Relaxed structures: F-43m ZnTe(110) on Pnma YCrO3(100)

3 cells of ZnTe(110) on 2 of YCrO3(100), with [1-1-2] along [010]; the film is strained by +0.9% and −0.8% in the plane and +0.0% along its normal. The learned potential PET-MAD placed the film on the substrate, for up to three pairs of terminations. DFT then relaxed up to 6 Å on each side of the interface, with the rest of the substrate held and the rest of the film rigid, and the same atoms of each slab alone.

The interface (28 Cr, 84 O, 27 Te, 28 Y and 27 Zn atoms), relaxed in r2SCAN+rVV10:
194
Lattice="0 7.5238 0 -10.4536 0 0 0 0 51.2" pbc="T T F"
O -6.965 0.15 6.612
O -1.738 0.15 6.612
O -6.965 3.614 6.609
O -1.738 3.614 6.609
O -9.917 1.883 7.217
O -4.69 1.883 7.217
Y -7.721 5.644 7.211
Y -2.494 5.644 7.211
O -5.539 5.644 7.548
O -0.312 5.644 7.548
Cr -5.352 0.126 7.585
Cr -0.125 0.126 7.585
Cr -5.354 3.639 7.583
Cr -0.127 3.639 7.583
Y -7.799 1.884 7.728
Y -2.572 1.884 7.728
O -8.905 4.156 8.563
O -3.678 4.156 8.563
O -8.904 7.13 8.563
O -3.677 7.13 8.563
O -6.226 0.383 9.266
O -0.999 0.383 9.266
O -6.228 3.375 9.263
O -1.001 3.375 9.263
Y -10.317 5.643 9.86
Y -5.09 5.643 9.86
O -8.409 1.882 10.032
O -3.182 1.882 10.032
Cr -7.865 0.023 10.248
Cr -2.638 0.023 10.248
Cr -7.865 3.741 10.248
Cr -2.638 3.741 10.248
O -7.314 5.643 10.386
O -2.087 5.643 10.386
Y -5.329 1.881 10.672
Y -0.102 1.881 10.672
O -9.43 4.178 11.377
O -4.203 4.178 11.377
O -9.429 7.107 11.378
O -4.202 7.107 11.378
O -6.832 0.408 11.944
O -1.606 0.408 11.944
O -6.832 3.354 11.944
O -1.606 3.354 11.944
Y -7.935 5.643 12.663
Y -2.709 5.643 12.663
O -9.897 1.881 12.844
O -4.67 1.881 12.844
Cr -5.227 0 13.04
Cr 0 0 13.04
Cr -5.227 3.762 13.04
Cr 0 3.762 13.04
O -5.784 5.643 13.236
O -0.557 5.643 13.236
Y -7.745 1.881 13.417
Y -2.518 1.881 13.417
O -8.848 4.17 14.136
O -3.621 4.17 14.136
O -8.848 7.116 14.136
O -3.621 7.116 14.136
O -6.235 0.408 14.707
O -1.008 0.408 14.707
O -6.235 3.354 14.707
O -1.008 3.354 14.707
Y -10.358 5.643 15.426
Y -5.132 5.643 15.426
O -8.397 1.881 15.607
O -3.171 1.881 15.607
Cr -7.84 0 15.803
Cr -2.613 0 15.803
Cr -7.84 3.762 15.803
Cr -2.613 3.762 15.803
O -7.283 5.643 16
O -2.056 5.643 16
Y -5.322 1.881 16.181
Y -0.095 1.881 16.181
O -9.446 4.17 16.899
O -4.219 4.17 16.899
O -9.446 7.116 16.899
O -4.219 7.116 16.899
O -6.832 0.408 17.471
O -1.606 0.408 17.471
O -6.832 3.354 17.471
O -1.606 3.354 17.471
Y -7.935 5.643 18.189
Y -2.709 5.643 18.189
O -9.897 1.881 18.371
O -4.67 1.881 18.371
Cr -5.227 0 18.567
Cr 0 0 18.567
Cr -5.227 3.762 18.567
Cr 0 3.762 18.567
O -5.784 5.643 18.763
O -0.557 5.643 18.763
Y -7.745 1.881 18.944
Y -2.518 1.881 18.944
O -8.848 4.17 19.663
O -3.621 4.17 19.663
O -8.848 7.116 19.663
O -3.621 7.116 19.663
O -6.228 0.392 20.237
O -1.017 0.423 20.208
O -6.248 3.339 20.225
O -1.011 3.362 20.223
Y -10.364 5.637 20.938
Y -5.146 5.653 20.943
O -3.167 1.882 21.147
O -8.374 1.873 21.172
Cr -2.593 0.015 21.326
Cr -7.828 3.751 21.346
Cr -2.61 3.76 21.305
Cr -7.821 7.515 21.329
O -7.305 5.636 21.529
O -2.073 5.645 21.499
Y -5.35 1.863 21.736
Y -0.12 1.895 21.71
O -4.274 4.073 22.296
O -9.486 7.203 22.306
O -9.45 4.144 22.412
O -4.189 7.132 22.417
O -1.572 0.478 22.948
O -6.742 0.371 23.038
O -6.84 3.306 23.011
O -1.578 3.398 22.991
Y -2.63 5.62 23.701
Y -7.812 5.649 23.775
O -4.75 1.838 24.009
O -10.059 1.913 23.991
Cr -5.107 3.804 23.968
Cr -10.334 7.456 23.965
Cr -10.376 3.875 24.066
O -5.631 5.606 24.128
Cr -5.052 7.424 24.101
O -0.48 5.687 24.163
Y -7.943 1.807 24.414
Y -2.602 1.973 24.437
O -3.543 3.984 24.9
O -8.72 7.28 24.886
O -8.717 4.073 25.097
O -3.204 7.33 25.058
Te -1.429 4.168 26.921
Zn -2.904 6.486 26.861
Zn -9.251 4.292 26.983
Te -5.484 6.733 27.092
Te -8.515 1.837 27.453
Zn -6.069 1.5 27.968
Te -1.714 0.386 29.006
Zn -2.232 2.97 29.142
Te -8.644 5.511 29.249
Zn -9.564 0.414 29.352
Te -4.89 3.205 29.377
Zn -6.075 5.575 29.378
Zn -2.432 6.792 31.313
Te -8.59 1.751 31.411
Zn -5.943 1.8 31.39
Zn -9.442 4.242 31.404
Te -1.594 4.259 31.369
Te -5.071 6.835 31.427
Zn -9.436 0.507 33.535
Te -1.61 0.513 33.536
Te -5.095 3.021 33.536
Zn -2.467 3.015 33.535
Te -8.579 5.529 33.536
Zn -5.951 5.523 33.535
Te -8.579 1.767 35.688
Zn -5.951 1.761 35.687
Zn -9.436 4.269 35.687
Te -1.61 4.275 35.688
Te -5.095 6.783 35.688
Zn -2.467 6.777 35.687
Zn -9.436 0.507 37.839
Te -1.61 0.513 37.84
Te -5.095 3.021 37.84
Zn -2.467 3.015 37.839
Te -8.579 5.529 37.84
Zn -5.951 5.523 37.839
Te -8.594 1.756 40.003
Zn -5.961 1.753 39.961
Zn -9.446 4.261 39.961
Te -1.625 4.264 40.003
Te -5.109 6.772 40.003
Zn -2.477 6.769 39.961
Te -1.616 0.523 42.108
Te -5.1 3.031 42.108
Te -8.585 5.539 42.108
Zn -9.435 0.524 42.211
Zn -2.466 3.032 42.211
Zn -5.951 5.54 42.211
Zn -6.226 1.378 43.74
Zn -9.711 3.886 43.74
Zn -2.741 6.394 43.74
Te -8.682 1.637 44.468
Te -1.713 4.145 44.468
Te -5.197 6.653 44.468

The strained slab of F-43m ZnTe(110) alone (27 Te and 27 Zn atoms), relaxed in r2SCAN+rVV10:
54
Lattice="0 7.5238 0 -10.4536 0 0 0 0 30.72" pbc="T T F"
Te -8.767 1.575 6.58
Te -1.798 4.083 6.579
Te -5.281 6.591 6.58
Zn -6.313 1.314 7.309
Zn -9.798 3.821 7.308
Zn -2.828 6.33 7.307
Zn -9.52 0.461 8.837
Zn -2.551 2.969 8.837
Zn -6.035 5.476 8.837
Te -1.701 0.46 8.94
Te -5.184 2.966 8.941
Te -8.67 5.475 8.94
Te -8.679 1.694 11.042
Te -1.71 4.202 11.043
Te -5.194 6.71 11.042
Zn -6.047 1.691 11.087
Zn -9.531 4.198 11.087
Zn -2.561 6.707 11.087
Zn -9.519 0.448 13.208
Te -1.694 0.454 13.209
Te -5.178 2.962 13.209
Zn -2.55 2.956 13.208
Te -8.663 5.47 13.209
Zn -6.034 5.464 13.208
Te -8.663 1.708 15.36
Zn -6.034 1.702 15.36
Zn -9.519 4.21 15.36
Te -1.694 4.216 15.36
Te -5.178 6.724 15.36
Zn -2.55 6.718 15.36
Zn -9.519 0.448 17.512
Te -1.694 0.454 17.512
Te -5.178 2.962 17.512
Zn -2.55 2.956 17.512
Te -8.663 5.47 17.512
Zn -6.034 5.464 17.512
Zn -6.045 1.694 19.634
Zn -9.529 4.202 19.634
Zn -2.56 6.71 19.634
Te -8.677 1.697 19.676
Te -1.708 4.205 19.676
Te -5.193 6.713 19.676
Te -1.699 0.463 21.781
Te -5.184 2.971 21.781
Te -8.668 5.479 21.781
Zn -9.519 0.464 21.884
Zn -2.55 2.972 21.884
Zn -6.034 5.48 21.884
Zn -6.309 1.319 23.413
Zn -9.794 3.827 23.413
Zn -2.825 6.335 23.413
Te -8.765 1.578 24.141
Te -1.796 4.086 24.141
Te -5.28 6.594 24.141
